Relaxed point defects in SiCAlN (Pmn21)

Each is one defect in a periodic cell, named by the atoms that it adds and removes. Nearby atoms may have rearranged, and its site needn't be the most stable one. Unless it was free, the lattice is the bulk crystal's, which may come from another functional.

One interstitial N atom (Al16C16N17Si16, charge +2, atomic moments summing to 0.7 μB), loosely relaxed in r2SCAN:
65
Lattice="-6.1736 5.3465 5.0368 -6.1736 5.3465 -5.0368 -6.1736 -5.3465 5.0368" pbc="T T T"
Si -7.71 4.859 -2.541
C -10.803 4.939 -0.658
C -7.717 4.939 -0.658
N -9.261 7.589 -0.667
N -6.175 2.148 -0.519
N -3.088 2.142 -0.529
N -9.261 2.15 -0.499
Si -9.259 5.87 -0.33
Si -12.326 0.431 0.026
Si -9.261 0.418 0.01
Si -6.195 0.431 0.027
Si -3.087 0.403 0.005
Si -12.336 5.754 0.008
Al -10.806 8.471 0.044
Al -10.801 3.088 0.072
Al -7.721 3.087 0.072
Al -4.655 3.105 0.068
C -9.262 6.185 1.527
C -9.26 0.348 1.876
C -12.356 0.355 1.877
C -6.165 0.354 1.878
C -3.087 0.357 1.873
C -12.305 5.691 1.885
N -10.843 3.077 2.018
N -7.678 3.076 2.018
N -13.876 3.171 1.974
N -4.646 3.171 1.974
N -13.891 8.476 2.016
N -10.838 8.543 1.981
N -9.26 5.141 2.252
Si -4.637 -0.487 2.496
Si -10.819 -0.426 2.529
Si -7.702 -0.426 2.53
Al -3.087 2.26 2.488
Si -13.902 4.89 2.528
Al -12.398 2.159 2.605
Al -9.26 2.162 2.608
Al -6.124 2.158 2.605
Al -15.434 7.541 2.613
Al -12.338 7.549 2.601
Al -9.262 7.84 2.65
Si -10.987 4.687 2.666
Si -7.534 4.686 2.664
C -10.81 -0.402 4.394
C -7.711 -0.402 4.395
C -16.981 4.962 4.387
C -13.888 4.962 4.388
N -6.173 -3.199 4.517
N -12.363 2.134 4.533
N -9.261 2.143 4.524
N -6.159 2.134 4.534
C -10.832 4.909 4.455
C -7.69 4.91 4.454
Si -12.358 0.408 5.044
Si -9.261 0.411 5.043
Al -7.694 -2.242 5.105
Al -10.808 3.048 5.145
Al -7.713 3.049 5.144
Al -13.89 3.125 5.08
C -12.39 0.344 6.921
C -9.26 0.364 6.905
N -13.859 3.195 7.018
N -10.804 3.129 7.053
Si -10.792 -0.457 7.565
Al -12.358 2.202 7.637

One interstitial N atom (Al16C16N17Si16, charge -2, atomic moments summing to 0.7 μB), loosely relaxed in r2SCAN:
65
Lattice="-6.1736 5.3465 5.0368 -6.1736 5.3465 -5.0368 -6.1736 -5.3465 5.0368" pbc="T T T"
N -4.632 3.238 -3.03
Si -7.73 4.942 -2.614
Al -9.256 7.571 -2.457
C -7.72 5.055 -0.787
N -9.314 2.091 -0.732
C -10.795 4.929 -0.655
N -6.193 2.177 -0.594
N -3.123 2.23 -0.513
N -9.249 7.536 -0.537
Al -7.788 3.143 -0.283
Si -9.287 0.445 -0.056
Si -6.194 0.458 -0.017
Si -3.117 0.487 -0.002
Si -12.326 5.735 0.047
Si -9.265 5.778 0.01
Al -10.693 3.114 0.119
Al -4.678 3.139 0.053
Al -10.759 8.476 0.108
N -8.47 3.553 1.283
C -12.349 0.417 1.829
C -9.268 0.434 1.834
C -6.166 0.37 1.854
C -3.132 0.397 1.854
C -12.4 5.7 1.892
C -9.346 5.845 1.884
N -13.906 8.538 1.923
N -13.916 3.167 1.979
N -4.626 3.15 1.979
N -10.899 3.188 2.053
Si -4.639 -0.472 2.513
Si -10.816 -0.384 2.5
Si -7.729 -0.401 2.505
Si -7.808 4.784 2.461
Si -13.928 4.888 2.517
Si -10.838 4.927 2.525
Al -12.356 7.584 2.482
Al -12.384 2.233 2.593
Al -9.193 2.324 2.552
Al -9.286 7.625 2.61
Al -6.013 2.116 2.734
N -7.473 3.053 2.969
C -10.83 -0.37 4.363
C -7.725 -0.36 4.374
C -17.015 4.946 4.367
C -13.908 4.954 4.384
C -10.826 4.994 4.386
C -7.769 5.107 4.406
N -6.147 -3.139 4.504
N -12.379 2.186 4.515
N -9.349 2.149 4.571
N -6.02 2.08 4.686
Al -7.694 3.13 4.879
Si -6.205 -4.874 5.009
Si -12.377 0.442 5.006
Si -9.291 0.442 5.025
Al -7.713 -2.217 5.087
Al -13.902 3.12 5.113
Al -10.838 3.138 5.073
C -12.403 0.34 6.871
C -9.297 0.327 6.876
N -13.905 3.197 7.038
N -10.847 3.168 6.987
Si -10.856 -0.465 7.537
Al -9.294 2.2 7.464
Al -12.368 2.202 7.616

One interstitial C atom (Al16C17N16Si16, charge +2), loosely relaxed in r2SCAN:
65
Lattice="-6.1736 5.3465 5.0368 -6.1736 5.3465 -5.0368 -6.1736 -5.3465 5.0368" pbc="T T T"
Si -7.961 4.835 -2.454
Al -9.275 7.581 -2.441
C -7.719 4.962 -0.657
C -10.809 4.962 -0.646
N -3.072 2.15 -0.508
N -9.26 2.164 -0.513
N -6.168 2.166 -0.514
N -9.258 7.514 -0.522
Si -9.25 0.437 0.01
Si -6.179 0.43 0.004
Si -3.118 0.423 -0.007
Si -12.343 5.785 0.017
Si -9.276 5.791 0.002
Al -10.798 3.124 0.052
Al -7.711 3.095 0.075
Al -4.623 3.075 0.105
Al -10.799 8.45 0.072
C -12.915 0.746 1.623
C -9.174 0.375 1.88
C -6.167 0.384 1.868
C -3.182 0.38 1.866
C -12.349 5.739 1.879
C -9.255 5.697 1.853
C -11.856 0.195 1.984
N -13.933 3.236 1.998
N -10.808 3.167 1.985
N -7.716 3.152 1.988
N -4.636 3.172 2.016
N -13.882 8.547 1.996
N -10.733 8.451 2.019
Si -7.654 -0.441 2.535
Si -4.681 -0.449 2.531
Si -10.803 4.92 2.515
Si -7.732 4.868 2.479
Si -13.905 4.955 2.533
Al -9.255 2.221 2.596
Al -6.174 2.217 2.599
Al -9.197 7.497 2.6
Al -15.449 7.568 2.598
Al -12.328 7.57 2.609
Si -10.45 -0.638 2.659
Al -12.384 2.469 2.665
C -7.754 4.94 4.349
N -6.169 -3.141 4.437
C -10.762 -0.414 4.441
C -7.708 -0.38 4.398
C -16.994 4.972 4.412
C -13.897 4.961 4.392
C -10.818 4.952 4.377
N -12.345 2.161 4.515
N -9.255 2.167 4.519
N -6.169 2.17 4.53
Si -6.228 -4.859 4.749
Si -12.339 0.426 5.029
Al -7.718 -2.221 5.104
Si -9.227 0.453 5.072
Al -13.907 3.123 5.116
Al -10.785 3.121 5.108
Al -7.711 3.109 5.092
C -12.352 0.368 6.902
C -9.268 0.404 6.924
N -13.882 3.175 7.03
N -10.795 3.178 7.02
Si -10.801 -0.45 7.547
Al -12.335 2.245 7.555

One interstitial C atom (Al16C17N16Si16, charge +4), loosely relaxed in r2SCAN:
65
Lattice="-6.1736 5.3465 5.0368 -6.1736 5.3465 -5.0368 -6.1736 -5.3465 5.0368" pbc="T T T"
Si -7.716 4.928 -2.502
Al -9.262 7.589 -2.426
C -10.816 4.98 -0.651
C -7.715 4.995 -0.652
N -9.257 2.19 -0.542
N -6.175 2.19 -0.539
N -3.091 2.168 -0.519
N -9.264 7.527 -0.512
Si -9.255 0.456 -0.229
Si -6.177 0.456 -0.23
Si -3.085 0.444 -0.004
Al -7.717 3.166 0.05
Si -12.324 5.811 0.031
Si -9.25 5.811 0.009
Al -10.813 3.114 0.073
Al -4.619 3.115 0.073
Al -10.785 8.473 0.07
C -7.717 0.718 1.746
C -9.038 0.507 1.817
C -6.398 0.503 1.821
C -12.333 0.408 1.862
C -3.098 0.41 1.862
C -12.343 5.749 1.879
C -9.276 5.724 1.863
N -13.89 3.165 2.019
N -10.814 3.183 1.992
N -7.716 3.245 1.991
N -4.618 3.181 1.991
N -13.889 8.557 1.996
N -10.773 8.563 1.994
Si -13.89 4.892 2.473
Si -10.81 4.917 2.503
Si -7.715 4.964 2.523
Si -10.94 -0.492 2.584
Si -4.489 -0.494 2.585
Al -12.343 2.242 2.609
Al -9.3 7.513 2.607
Al -15.418 7.603 2.56
Al -12.361 7.604 2.561
Al -9.262 2.425 2.662
Al -6.171 2.426 2.664
Si -7.709 -0.807 2.812
C -13.889 4.946 4.333
C -10.789 -0.367 4.385
C -16.98 4.962 4.387
C -10.798 4.963 4.388
C -7.715 4.982 4.391
N -6.167 -3.179 4.517
C -7.715 -0.426 4.511
N -12.341 2.181 4.524
N -9.255 2.18 4.527
N -6.176 2.179 4.529
Si -6.172 -4.903 5.033
Si -12.355 0.465 5.045
Si -9.281 0.465 5.064
Al -13.889 3.105 5.07
Al -10.82 3.126 5.106
Al -7.716 3.149 5.123
Al -7.715 -2.31 5.18
C -12.328 0.376 6.899
C -9.263 0.401 6.912
N -13.888 3.079 7.038
N -10.832 3.216 7.031
Si -10.795 -0.431 7.539
Al -12.304 2.164 7.643

One interstitial C atom (Al16C17N16Si16, charge -2), loosely relaxed in r2SCAN:
65
Lattice="-6.1736 5.3465 5.0368 -6.1736 5.3465 -5.0368 -6.1736 -5.3465 5.0368" pbc="T T T"
Si -7.705 4.899 -2.51
Al -9.198 7.577 -2.454
C -7.736 4.871 -0.651
C -10.802 5.024 -0.644
N -9.272 2.158 -0.537
N -6.173 2.164 -0.511
N -3.073 2.156 -0.537
N -9.238 7.519 -0.53
Al -10.81 3.144 -0.052
Si -9.273 0.449 0.021
Si -6.174 0.42 -0.004
Si -3.073 0.446 0.018
Si -12.346 5.807 0.013
Si -9.222 5.789 0.009
Al -7.745 3.067 0.085
Al -4.6 3.067 0.084
Al -10.786 8.45 0.074
C -12.346 0.37 1.846
N -13.935 3.225 1.849
C -9.289 0.403 1.886
C -6.173 0.387 1.868
C -3.057 0.401 1.884
N -10.759 3.225 1.85
C -12.348 5.737 1.88
C -9.236 5.732 1.877
N -7.748 3.125 2.013
N -4.597 3.122 2.012
N -13.878 8.506 1.991
N -10.815 8.505 1.99
N -7.801 -2.086 2.065
N -4.545 -2.087 2.067
Al -12.347 2.292 2.338
Si -10.814 -0.448 2.526
Si -7.736 -0.399 2.541
Si -4.61 -0.4 2.54
Si -13.899 4.901 2.514
Si -10.796 4.903 2.513
Al -9.32 2.232 2.581
Al -6.173 2.222 2.591
Si -7.736 4.848 2.574
Al -15.432 7.578 2.589
Al -12.346 7.57 2.598
Al -9.26 7.577 2.59
N -12.349 2.751 4.031
C -10.781 -0.476 4.386
C -7.717 -0.322 4.394
C -16.957 4.938 4.422
C -7.734 4.938 4.423
C -13.929 5.007 4.396
C -10.766 5.006 4.395
N -6.172 -3.19 4.459
N -9.281 2.174 4.506
N -6.173 2.188 4.519
Si -6.172 -4.908 5
Al -7.709 -2.203 4.985
Si -9.297 0.444 5.046
Al -13.862 3.129 5.115
Al -10.832 3.129 5.115
Al -7.733 3.103 5.111
Si -12.346 0.199 5.175
C -12.345 1.924 5.263
C -9.285 0.386 6.914
C -12.346 0.158 7.039
Al -12.347 2.196 7.251
Si -10.783 -0.502 7.61

One interstitial C atom (Al16C17N16Si16, charge -4), loosely relaxed in r2SCAN:
65
Lattice="-6.1736 5.3465 5.0368 -6.1736 5.3465 -5.0368 -6.1736 -5.3465 5.0368" pbc="T T T"
Si -7.716 4.878 -2.5
Al -9.29 7.557 -2.469
N -9.321 2.197 -0.635
N -6.11 2.194 -0.636
C -10.748 4.936 -0.604
C -7.716 4.919 -0.617
N -3.092 2.206 -0.526
N -9.262 7.513 -0.542
Si -12.324 0.458 0.019
Si -3.107 0.458 0.018
Si -9.238 5.781 0.031
Al -10.823 8.487 0.024
Al -10.772 3.106 0.071
Al -4.661 3.106 0.071
Si -9.135 0.52 0.168
Si -6.294 0.519 0.167
Al -7.716 2.975 0.215
C -7.716 1.318 1.252
C -12.351 5.668 1.822
C -12.403 0.372 1.889
C -3.03 0.372 1.888
N -13.89 3.13 1.946
C -9.276 5.837 1.89
N -13.889 8.5 1.943
C -9.546 0.181 1.97
C -5.886 0.181 1.97
N -10.76 3.163 1.989
N -4.672 3.164 1.989
N -10.895 8.451 1.95
N -7.718 3.481 2.155
Si -7.716 -0.233 2.388
Al -9.12 2.128 2.459
Al -6.313 2.128 2.458
Si -13.889 4.857 2.496
Si -10.78 4.914 2.532
Al -15.404 7.499 2.548
Al -12.375 7.498 2.547
Si -4.459 -0.55 2.573
Si -10.973 -0.55 2.573
Al -12.316 2.211 2.568
Si -7.716 5.096 2.589
Al -9.284 7.674 2.565
C -7.716 -0.354 4.319
C -13.889 4.912 4.321
C -10.857 -0.411 4.433
C -16.972 4.99 4.387
C -10.806 4.989 4.387
C -7.715 5.059 4.439
N -6.167 -3.141 4.511
N -12.343 2.166 4.495
N -9.253 2.158 4.467
N -6.179 2.158 4.467
Si -9.266 0.428 4.98
Si -6.166 0.428 4.979
Al -7.716 3.138 5.015
Al -7.716 -2.195 5.057
Si -12.368 0.434 5.069
Al -13.889 3.138 5.087
Al -10.783 3.139 5.061
C -9.254 0.322 6.86
C -12.33 0.489 6.928
N -10.711 3.103 6.987
N -13.89 3.226 6.996
Si -10.825 -0.433 7.569
Al -12.322 2.327 7.602

One interstitial C atom (Al16C17N16Si16, charge +1, atomic moments summing to 0.5 μB), loosely relaxed in r2SCAN:
65
Lattice="-6.1736 5.3465 5.0368 -6.1736 5.3465 -5.0368 -6.1736 -5.3465 5.0368" pbc="T T T"
C -6.822 5.875 -3.311
Si -8.003 4.814 -2.46
Al -9.272 7.561 -2.447
C -10.813 4.953 -0.633
C -7.74 4.951 -0.644
N -9.264 2.154 -0.507
N -6.172 2.166 -0.513
N -3.081 2.154 -0.507
N -9.261 7.513 -0.52
Si -9.233 0.427 0.021
Si -6.174 0.428 0.012
Si -3.115 0.426 0.018
Si -12.345 5.779 0.023
Si -9.28 5.789 0.014
Al -10.8 3.112 0.073
Al -7.717 3.095 0.082
Al -4.627 3.093 0.087
Al -10.803 8.457 0.068
C -11.701 0.548 1.78
C -9.107 0.366 1.884
C -6.172 0.381 1.874
C -3.238 0.368 1.881
C -12.346 5.748 1.886
C -9.252 5.726 1.872
N -13.906 3.202 1.999
N -10.779 3.21 1.998
N -7.711 3.164 1.998
N -4.634 3.165 2.003
N -13.924 8.504 2.004
N -10.768 8.508 2.008
Si -7.642 -0.457 2.537
Si -4.701 -0.456 2.537
Si -13.894 4.932 2.529
Si -10.797 4.936 2.526
Si -7.72 4.886 2.5
Si -10.514 -0.531 2.59
Al -9.245 2.214 2.589
Al -6.172 2.212 2.597
Al -12.34 2.391 2.614
Al -15.466 7.539 2.601
Al -9.225 7.539 2.599
Al -12.346 7.591 2.606
C -10.774 -0.4 4.403
C -7.704 -0.394 4.405
C -16.972 4.96 4.391
C -13.883 4.955 4.385
C -10.812 4.955 4.384
C -7.729 4.952 4.382
N -6.172 -3.144 4.451
N -12.345 2.155 4.495
N -9.257 2.164 4.516
N -6.172 2.166 4.53
Si -6.182 -4.847 4.859
Si -12.344 0.42 5.01
Al -7.717 -2.236 5.11
Si -9.237 0.441 5.055
Al -13.897 3.116 5.105
Al -10.794 3.115 5.105
Al -7.716 3.106 5.103
C -12.346 0.362 6.889
C -9.264 0.378 6.913
N -13.879 3.163 7.027
N -10.812 3.162 7.027
Si -10.799 -0.458 7.542
Al -12.346 2.223 7.572

One interstitial C atom (Al16C17N16Si16, charge +3, atomic moments summing to 0.6 μB), loosely relaxed in r2SCAN:
65
Lattice="-6.1736 5.3465 5.0368 -6.1736 5.3465 -5.0368 -6.1736 -5.3465 5.0368" pbc="T T T"
Si -7.715 4.919 -2.501
Al -9.26 7.586 -2.434
C -10.817 4.979 -0.645
C -7.715 4.978 -0.645
N -9.264 2.186 -0.533
N -6.168 2.186 -0.533
N -3.091 2.17 -0.518
N -9.261 7.522 -0.516
Si -9.254 0.456 -0.166
Si -6.177 0.456 -0.165
Si -12.345 0.446 0.004
Si -3.086 0.446 0.004
Si -12.332 5.805 0.028
Si -9.252 5.8 0.007
Al -10.813 3.119 0.072
Al -7.716 3.136 0.07
Al -4.619 3.119 0.072
Al -10.787 8.469 0.072
C -7.718 0.829 1.576
C -9.061 0.442 1.844
C -6.373 0.443 1.843
C -12.321 0.402 1.87
C -3.11 0.401 1.87
C -12.341 5.747 1.879
C -9.273 5.728 1.867
N -13.889 3.172 2.006
N -10.81 3.183 1.994
N -7.716 3.247 2.011
N -4.621 3.182 1.995
N -13.889 8.548 1.995
N -10.775 8.555 1.996
Si -13.889 4.9 2.48
Si -10.807 4.919 2.514
Si -7.715 4.968 2.534
Si -10.875 -0.477 2.574
Si -4.556 -0.477 2.574
Al -12.345 2.24 2.602
Al -9.263 2.388 2.649
Al -6.169 2.387 2.649
Al -9.29 7.527 2.605
Al -15.424 7.602 2.571
Al -12.354 7.602 2.572
Si -7.715 -0.717 2.734
C -13.889 4.943 4.338
C -10.787 -0.368 4.392
C -16.979 4.962 4.395
C -10.799 4.962 4.395
C -7.715 4.983 4.4
N -6.167 -3.176 4.519
C -7.715 -0.41 4.473
N -12.343 2.176 4.52
N -9.256 2.177 4.524
N -6.174 2.177 4.524
Si -12.353 0.453 5.044
Si -9.273 0.459 5.064
Al -13.889 3.102 5.078
Al -10.818 3.122 5.108
Al -7.716 3.145 5.12
Al -7.716 -2.286 5.153
C -12.331 0.382 6.904
C -9.263 0.4 6.915
N -13.889 3.101 7.039
N -10.83 3.208 7.033
Si -10.798 -0.428 7.551
Al -12.315 2.18 7.641

One interstitial C atom (Al16C17N16Si16, charge -1, atomic moments summing to 0.5 μB), loosely relaxed in r2SCAN:
65
Lattice="-6.1736 5.3465 5.0368 -6.1736 5.3465 -5.0368 -6.1736 -5.3465 5.0368" pbc="T T T"
Si -7.709 4.895 -2.517
Al -9.21 7.575 -2.454
C -7.742 4.877 -0.652
C -10.802 5.016 -0.646
N -9.275 2.16 -0.536
N -6.173 2.172 -0.511
N -3.071 2.16 -0.536
N -9.228 7.522 -0.522
Si -6.173 0.437 -0.005
Si -9.278 0.452 0.016
Si -3.067 0.452 0.016
Al -10.809 3.141 -0.037
Si -12.346 5.803 0.01
Si -9.231 5.785 0.009
Al -7.748 3.066 0.085
Al -4.597 3.066 0.086
Al -10.793 8.448 0.073
C -12.346 0.37 1.85
C -9.282 0.396 1.883
C -6.173 0.382 1.865
C -3.063 0.396 1.883
N -13.929 3.217 1.875
N -10.764 3.217 1.875
C -12.346 5.734 1.876
C -9.234 5.73 1.874
N -7.789 -2.105 2.047
N -4.557 -2.105 2.047
N -7.745 3.126 2.012
N -4.6 3.126 2.012
N -13.88 8.505 1.991
N -10.813 8.505 1.991
Al -12.346 2.283 2.322
Si -10.81 -0.452 2.52
Si -7.731 -0.403 2.54
Si -4.614 -0.403 2.54
Si -13.899 4.91 2.508
Si -10.793 4.91 2.508
Al -9.309 2.228 2.583
Al -6.173 2.22 2.59
Si -7.736 4.846 2.572
Al -15.427 7.572 2.591
Al -12.346 7.57 2.596
Al -9.266 7.572 2.591
N -12.347 2.725 4.059
C -10.777 -0.47 4.385
C -7.717 -0.33 4.391
C -16.96 4.938 4.42
C -7.733 4.938 4.419
C -13.924 5.02 4.387
C -10.769 5.021 4.387
N -6.173 -3.189 4.456
N -9.292 2.176 4.515
N -6.173 2.182 4.516
Si -6.173 -4.913 5.001
Al -7.71 -2.206 4.999
Si -9.288 0.438 5.046
Al -7.727 3.102 5.11
Al -13.907 3.195 5.137
Al -10.786 3.195 5.137
Si -12.346 0.156 5.164
C -12.346 1.919 5.202
C -9.285 0.384 6.911
C -12.346 0.174 7.024
Al -12.347 2.192 7.307
Si -10.783 -0.5 7.609

One interstitial C atom (Al16C17N16Si16, charge -3, atomic moments summing to 0.6 μB), loosely relaxed in r2SCAN:
65
Lattice="-6.1736 5.3465 5.0368 -6.1736 5.3465 -5.0368 -6.1736 -5.3465 5.0368" pbc="T T T"
Si -7.716 4.883 -2.495
Al -9.283 7.564 -2.47
N -9.299 2.165 -0.592
N -6.131 2.164 -0.593
C -10.757 4.937 -0.621
C -7.716 4.909 -0.616
N -3.093 2.201 -0.528
N -9.262 7.512 -0.543
Si -12.333 0.457 0.015
Si -3.099 0.457 0.015
Si -9.24 5.778 0.022
Al -10.819 8.478 0.035
Si -9.192 0.456 0.097
Si -6.237 0.455 0.095
Al -10.772 3.104 0.072
Al -4.659 3.103 0.072
Al -7.715 2.958 0.226
C -7.713 1.237 1.368
C -12.351 5.683 1.827
C -9.549 0.24 1.913
C -5.884 0.24 1.911
C -12.411 0.38 1.883
C -3.021 0.38 1.882
N -13.89 3.142 1.945
C -9.277 5.834 1.882
N -10.765 3.171 1.99
N -4.667 3.171 1.991
N -13.89 8.504 1.959
N -10.885 8.474 1.968
N -7.717 3.471 2.118
Si -7.718 -0.272 2.401
Al -9.141 2.169 2.509
Al -6.291 2.171 2.509
Si -13.889 4.862 2.489
Si -10.781 4.916 2.517
Si -10.965 -0.513 2.556
Si -4.469 -0.512 2.556
Al -12.323 2.217 2.566
Si -7.716 5.092 2.573
Al -15.404 7.513 2.565
Al -12.375 7.513 2.564
Al -9.284 7.668 2.568
C -7.716 -0.355 4.315
C -13.889 4.908 4.323
C -10.849 -0.41 4.417
C -16.98 4.977 4.374
C -10.797 4.976 4.373
C -7.716 5.045 4.425
N -6.165 -3.146 4.509
N -12.343 2.165 4.494
N -9.251 2.161 4.478
N -6.181 2.161 4.477
Si -9.266 0.428 4.985
Si -6.165 0.428 4.985
Al -7.716 3.139 5.044
Al -7.716 -2.199 5.058
Si -12.366 0.431 5.059
Al -13.889 3.124 5.085
Al -10.786 3.131 5.072
C -9.254 0.337 6.864
C -12.328 0.487 6.92
N -10.721 3.127 7.005
N -13.89 3.235 6.998
Si -10.824 -0.43 7.555
Al -12.322 2.321 7.604

One interstitial Al atom (Al17C16N16Si16, charge +3), loosely relaxed in r2SCAN:
65
Lattice="-6.1736 5.3465 5.0368 -6.1736 5.3465 -5.0368 -6.1736 -5.3465 5.0368" pbc="T T T"
N -7.716 3.198 -3.002
Si -7.716 4.958 -2.559
Al -9.244 7.581 -2.448
C -10.803 4.969 -0.654
C -7.716 5.114 -0.712
N -9.204 2.144 -0.479
N -6.228 2.144 -0.478
N -3.091 2.155 -0.528
N -9.276 7.545 -0.52
Al -7.716 3.346 -0.159
Si -9.382 0.336 -0.117
Si -6.049 0.335 -0.117
Si -3.066 0.434 -0.012
Si -12.344 5.771 0.025
Si -9.276 5.829 -0.011
Al -10.814 3.113 0.07
Al -4.619 3.113 0.071
Al -10.807 8.449 0.105
Al -7.716 1.376 1.064
C -12.332 0.394 1.845
C -9.225 0.402 1.849
C -6.207 0.401 1.849
C -3.1 0.393 1.845
C -9.255 5.705 1.847
N -7.716 3.076 1.923
C -12.342 5.731 1.89
N -13.89 3.187 2.013
N -10.826 3.176 1.983
N -4.606 3.177 1.984
N -10.792 8.532 2.019
Si -10.819 -0.436 2.526
Si -4.613 -0.436 2.526
Si -13.889 4.911 2.511
Si -10.795 4.897 2.485
Si -7.716 4.91 2.501
Si -7.717 -0.562 2.605
Al -12.361 2.235 2.588
Al -9.262 7.543 2.593
Al -15.432 7.578 2.569
Al -12.347 7.577 2.569
Al -9.373 2.281 2.703
Al -6.057 2.28 2.703
C -17.043 4.912 4.349
C -10.736 4.911 4.349
C -10.803 -0.378 4.383
C -7.716 -0.4 4.422
C -7.716 4.937 4.367
C -13.889 4.98 4.419
N -6.168 -3.191 4.509
N -12.33 2.198 4.517
N -9.258 2.162 4.561
N -6.173 2.162 4.562
Si -6.192 -4.912 5.025
Si -12.329 0.482 5.027
Al -7.716 -2.253 5.121
Si -9.261 0.424 5.062
Al -13.889 3.097 5.113
Al -10.799 3.102 5.141
Al -7.716 3.118 5.136
C -12.35 0.359 6.884
C -9.262 0.384 6.927
N -13.89 3.137 7.04
N -10.813 3.185 7.055
Si -10.81 -0.449 7.521
Al -12.343 2.197 7.63

One interstitial Al atom (Al17C16N16Si16, charge +2, atomic moments summing to 0.5 μB), loosely relaxed in r2SCAN:
65
Lattice="-6.1736 5.3465 5.0368 -6.1736 5.3465 -5.0368 -6.1736 -5.3465 5.0368" pbc="T T T"
Si -7.715 4.929 -2.542
Al -9.233 7.574 -2.456
C -10.809 4.971 -0.654
C -7.716 5.015 -0.683
N -9.327 2.188 -0.603
N -6.106 2.188 -0.603
N -3.076 2.159 -0.533
N -9.26 7.515 -0.527
Al -7.716 3.174 -0.181
Si -9.308 0.423 -0.126
Si -6.123 0.423 -0.126
Si -3.075 0.438 -0.007
Al -10.832 3.12 0.047
Al -4.601 3.12 0.047
Si -12.336 5.776 0.023
Si -9.265 5.79 -0.009
Al -10.769 8.473 0.088
Al -7.716 1.374 1.338
C -12.336 0.385 1.856
C -9.248 0.398 1.883
C -6.183 0.398 1.883
C -3.095 0.385 1.857
C -12.346 5.728 1.872
C -9.256 5.7 1.854
N -7.716 3.106 2.023
N -13.89 3.172 1.984
N -10.845 3.187 1.981
N -4.587 3.187 1.981
N -13.89 8.532 2.009
N -10.765 8.542 1.984
Si -10.823 -0.446 2.531
Si -4.609 -0.446 2.531
Si -13.889 4.898 2.501
Si -10.808 4.911 2.501
Si -7.716 4.911 2.522
Al -12.319 7.586 2.526
Si -7.716 -0.592 2.627
Al -12.373 2.227 2.581
Al -9.265 7.536 2.59
Al -9.415 2.311 2.735
Al -6.017 2.311 2.735
C -10.796 -0.376 4.383
C -7.716 -0.399 4.43
C -17.007 4.945 4.366
C -13.889 4.934 4.364
C -10.771 4.945 4.366
C -7.716 4.951 4.382
N -6.183 -3.188 4.504
N -12.346 2.168 4.51
N -9.275 2.177 4.578
N -6.157 2.177 4.578
Si -6.183 -4.909 5.03
Si -12.341 0.443 5.028
Al -7.716 -2.262 5.115
Si -9.269 0.43 5.06
Al -13.89 3.101 5.092
Al -10.837 3.126 5.125
Al -7.716 3.13 5.128
C -12.349 0.353 6.891
C -9.259 0.381 6.909
N -13.889 3.128 7.033
N -10.841 3.195 7.021
Si -10.797 -0.435 7.538
Al -12.34 2.19 7.627
Al -9.286 2.239 7.563

One interstitial Si atom (Al16C16N16Si17, charge +4), loosely relaxed in r2SCAN:
65
Lattice="-6.1736 5.3465 5.0368 -6.1736 5.3465 -5.0368 -6.1736 -5.3465 5.0368" pbc="T T T"
N -7.681 3.157 -2.854
Si -7.726 4.986 -2.537
Al -9.255 7.623 -2.488
Al -7.569 3.063 -0.792
N -6.057 2.126 -0.621
C -10.777 4.995 -0.643
C -7.766 4.984 -0.586
N -9.251 7.601 -0.561
N -3.084 2.149 -0.549
N -9.253 2.311 -0.435
Al -10.98 3.11 -0.116
Si -9.29 5.95 -0.099
Si -12.337 0.447 0.04
Si -6.156 0.443 0.006
Si -3.085 0.447 0.016
Al -10.798 8.53 0.034
Si -9.239 0.454 0.062
Al -4.613 3.117 0.069
Si -9.022 3.866 1
C -9.222 5.619 1.814
C -12.331 5.689 1.846
C -12.326 0.387 1.905
C -9.248 0.37 1.906
C -6.17 0.401 1.874
C -3.089 0.405 1.878
N -10.61 3.221 1.883
N -10.745 8.52 1.949
N -4.653 -2.152 2.031
N -13.853 3.188 1.995
N -4.645 3.193 1.997
N -7.816 3.226 2.089
Si -10.783 -0.456 2.541
Si -7.701 -0.45 2.525
Si -4.629 -0.411 2.505
Si -13.882 4.913 2.537
Al -12.19 7.499 2.479
Al -12.332 2.226 2.581
Al -6.184 2.242 2.562
Si -10.84 4.94 2.576
Al -9.224 7.597 2.572
Si -7.601 4.971 2.668
Al -9.238 2.086 2.779
C -10.807 -0.392 4.404
C -7.711 -0.388 4.389
C -10.791 4.942 4.404
C -16.96 5.035 4.407
C -13.883 5.021 4.395
N -6.253 -3.201 4.486
N -12.335 2.17 4.503
N -6.173 2.187 4.525
C -7.701 4.958 4.478
N -9.257 2.158 4.64
Si -6.189 0.447 5.031
Al -7.749 -2.223 5.104
Si -12.32 0.445 5.073
Si -9.255 0.397 5.082
Al -10.817 3.117 5.14
Al -13.868 3.171 5.086
Al -7.699 3.106 5.161
C -12.32 0.393 6.93
C -9.248 0.362 6.934
N -13.885 3.173 7.004
Al -9.333 2.197 7.544
Si -10.784 -0.432 7.582
Al -12.379 2.233 7.597
